Relaxed surfaces of V11S16 (P-1)

Miller indices refer to the conventional cell with roughly a = 6.7 Å, b = 6.8 Å, c = 11.9 Å, alpha = 90.0°, beta = 117.5°, gamma = 75.4°. A slab's termination, or an adsorbate's site, needn't be the most stable one. Unless it was free, the lattice is the bulk crystal's, which may come from another functional.

A (001) slab (16 S and 11 V atoms, net moment 9.1 μB), relaxed in r2SCAN with the first 12 atoms held:
27
Lattice="6.7811 0 0 -1.6232 6.4816 0 0 0 22.94" pbc="T T F"
S 5.028 1.356 9.95
S 1.635 1.341 9.966
V -0.017 2.999 10.033
V 3.347 2.999 10.062
S 1.671 4.823 10.347
S 5.047 4.791 10.402
S 0.001 3.109 12.499
S 3.32 2.911 12.551
V 1.825 4.752 12.794
V 4.918 4.699 12.945
S -0.07 6.326 13.044
S 3.377 6.45 12.95
S 6.68 0.184 7.244
S 3.284 0.174 7.251
S -0.058 3.526 7.666
S 3.336 3.523 7.674
V 1.633 1.86 7.762
V 5.014 1.864 7.752
V -0.044 5.709 8.797
V 3.372 5.707 8.79
V 1.578 2.103 14.141
V 3.402 6.11 15.136
S 1.639 4.345 15.191
V -0.228 5.943 15.24
S 4.915 4.319 15.3
S -0.141 1.186 15.701
S 3.123 0.953 15.784
